Relaxed point defects in Zn2SiO4 (R-3)

Each is one defect in a periodic cell, named by the atoms that it adds and removes. Nearby atoms may have rearranged, and its site needn't be the most stable one. Unless it was free, the lattice is the bulk crystal's, which may come from another functional.

Ti in place of one Si atom (O48Si11TiZn24), loosely relaxed in r2SCAN:
84
Lattice="6.9719 -4.0252 6.1921 -6.9719 -4.0252 6.1921 0 -8.0504 -6.1921" pbc="T T T"
O 2.254 -9.333 -3.888
O -0.025 -5.489 -3.914
O -2.235 -9.34 -3.839
Zn -1.178 -5.448 -2.37
Zn -1.659 -10.391 -2.318
Zn 2.836 -8.356 -2.32
Zn 1.174 -10.636 -0.794
Zn -2.873 -7.826 -0.814
Zn 1.748 -5.745 -0.839
O -0.177 -5.512 -0.725
O -2.031 -9.592 -0.567
O 2.323 -9.042 -0.555
Zn -4.172 -12.303 0.77
O -2.273 -11.908 0.76
O 0.029 -10.653 0.769
Si -1.592 -10.426 0.772
Zn 5.75 -9.549 0.765
Si 2.843 -8.241 0.778
O 4.467 -8.101 0.763
O -2.38 -6.876 0.78
O 2.258 -6.712 0.769
Ti -1.229 -5.462 0.773
O -2.312 -3.997 0.775
Zn -1.595 -2.217 0.785
O -4.974 -10.534 0.936
O 4.625 -11.13 0.961
O 0.336 -2.532 0.96
O -1.981 -9.623 2.132
O 2.329 -8.971 2.14
O 2.497 -12.011 2.338
Si 4.117 -11.854 2.327
Zn 1.207 -10.563 2.307
Si -5.378 -9.739 2.296
O -4.727 -8.248 2.345
Zn -2.833 -7.884 2.348
O -0.25 -5.578 2.298
O 2.211 -3.888 2.332
Si 1.248 -2.574 2.313
Zn 1.676 -5.75 2.353
O -0.302 -13.583 2.549
O 4.945 -5.541 2.531
O -4.666 -5.028 2.543
O -4.901 -10.586 3.611
O 0.299 -2.518 3.647
O 4.613 -11.046 3.661
Si -1.258 -13.543 3.873
O -2.197 -12.213 3.866
Zn -1.589 -10.374 3.877
Zn 2.814 -8.276 3.899
O 4.707 -7.856 3.859
Si 5.389 -6.375 3.869
Zn -1.229 -5.522 3.945
Si -4.147 -4.23 3.874
O -2.523 -4.084 3.863
O 0.347 -10.52 4.051
O -2.318 -7.13 4.062
O 2.021 -6.503 4.108
O -0.361 -13.627 5.225
O 5.018 -5.531 5.21
O -4.658 -4.978 5.227
Zn 1.571 -13.795 5.402
O 2.161 -11.952 5.4
Si 1.241 -10.608 5.408
O -2.238 -9.39 5.421
O 2.262 -9.329 5.429
O -4.442 -7.996 5.439
Si -2.822 -7.861 5.424
Zn -5.767 -6.584 5.403
Si 1.589 -5.671 5.436
O -0.026 -5.429 5.445
O 2.271 -4.191 5.434
Zn 4.159 -3.788 5.401
O 0.295 -10.569 6.744
O -2.298 -7.061 6.751
O 1.991 -6.5 6.783
Zn -1.653 -10.376 6.982
Zn 2.753 -8.289 6.992
Zn -1.173 -5.457 6.998
Zn 1.178 -10.653 8.489
Zn -2.826 -7.775 8.493
Zn 1.652 -5.706 8.528
O 0.033 -10.648 10.051
O -2.284 -6.766 10.052
O 2.234 -6.729 10.062

Ti in place of one Si atom (O48Si11TiZn24, charge +2), loosely relaxed in r2SCAN:
84
Lattice="6.9719 -4.0252 6.1921 -6.9719 -4.0252 6.1921 0 -8.0504 -6.1921" pbc="T T T"
O 2.053 -9.415 -3.995
O 0.055 -5.361 -3.958
O -2.198 -9.302 -3.821
Zn -1.149 -5.401 -2.454
Zn 2.758 -8.412 -2.416
Zn -1.673 -10.383 -2.29
Zn -2.996 -7.957 -1.028
Zn 1.826 -5.776 -0.902
Zn 1.161 -10.671 -0.776
O -0.124 -5.353 -0.815
O -1.989 -9.499 -0.554
O 2.31 -9.077 -0.615
O -2.392 -4.021 0.619
O -2.302 -11.863 0.71
Si 2.817 -8.283 0.728
O 4.434 -8.092 0.727
O 2.178 -6.765 0.719
Ti -0.82 -4.82 0.733
Zn -4.188 -12.316 0.759
O 0.016 -10.664 0.776
Si -1.593 -10.394 0.779
Zn 5.758 -9.496 0.77
O 4.653 -11.106 0.947
O -4.954 -10.531 0.896
O 0.161 -2.981 0.996
O -1.271 -6.57 1.494
O -1.968 -9.578 2.132
O 2.327 -8.99 2.114
Si -5.303 -9.69 2.239
Si 4.135 -11.812 2.306
Zn 1.183 -10.561 2.318
O -4.582 -8.212 2.269
Si 1.172 -2.731 2.325
O 2.522 -11.989 2.378
Zn -2.69 -7.817 2.411
Zn 1.813 -5.909 2.376
O -0.337 -5.809 2.384
O 2.171 -4.011 2.358
O 4.894 -5.55 2.509
O -4.665 -5.062 2.528
O -0.31 -13.535 2.556
O -4.874 -10.576 3.549
O 4.65 -11.011 3.653
O 0.245 -2.669 3.663
O -2.276 -12.197 3.793
O 4.704 -7.845 3.848
Si 5.377 -6.362 3.841
O -2.545 -4.064 3.81
Si -1.304 -13.503 3.85
Zn -1.634 -10.377 3.89
Zn 2.834 -8.336 3.887
Si -4.178 -4.235 3.851
O 0.317 -10.55 4.061
O -2.364 -7.067 4.14
O 1.991 -6.568 4.146
Zn -1.298 -5.475 4.128
O -0.417 -13.573 5.208
O 5.024 -5.494 5.18
O -4.689 -4.984 5.211
Zn 1.481 -13.847 5.379
Si 1.21 -10.626 5.414
O -2.271 -9.367 5.426
O 2.291 -9.394 5.421
Zn -5.774 -6.591 5.366
O 2.29 -4.205 5.422
Zn 4.158 -3.73 5.378
O 2.133 -11.983 5.462
O -4.473 -7.993 5.502
Si -2.85 -7.839 5.479
Si 1.605 -5.68 5.457
O -0.006 -5.422 5.504
O 0.278 -10.562 6.751
O -2.334 -7.023 6.794
O 2.047 -6.481 6.81
Zn 5.157 -6.158 6.941
Zn -1.669 -10.378 6.964
Zn 2.64 -8.317 6.982
Zn -1.198 -5.42 7.037
Zn 1.177 -10.704 8.481
Zn -2.844 -7.784 8.503
Zn 1.628 -5.671 8.533
O 0.023 -10.633 10.035
O -2.327 -6.729 10.022
O 2.217 -6.729 10.047
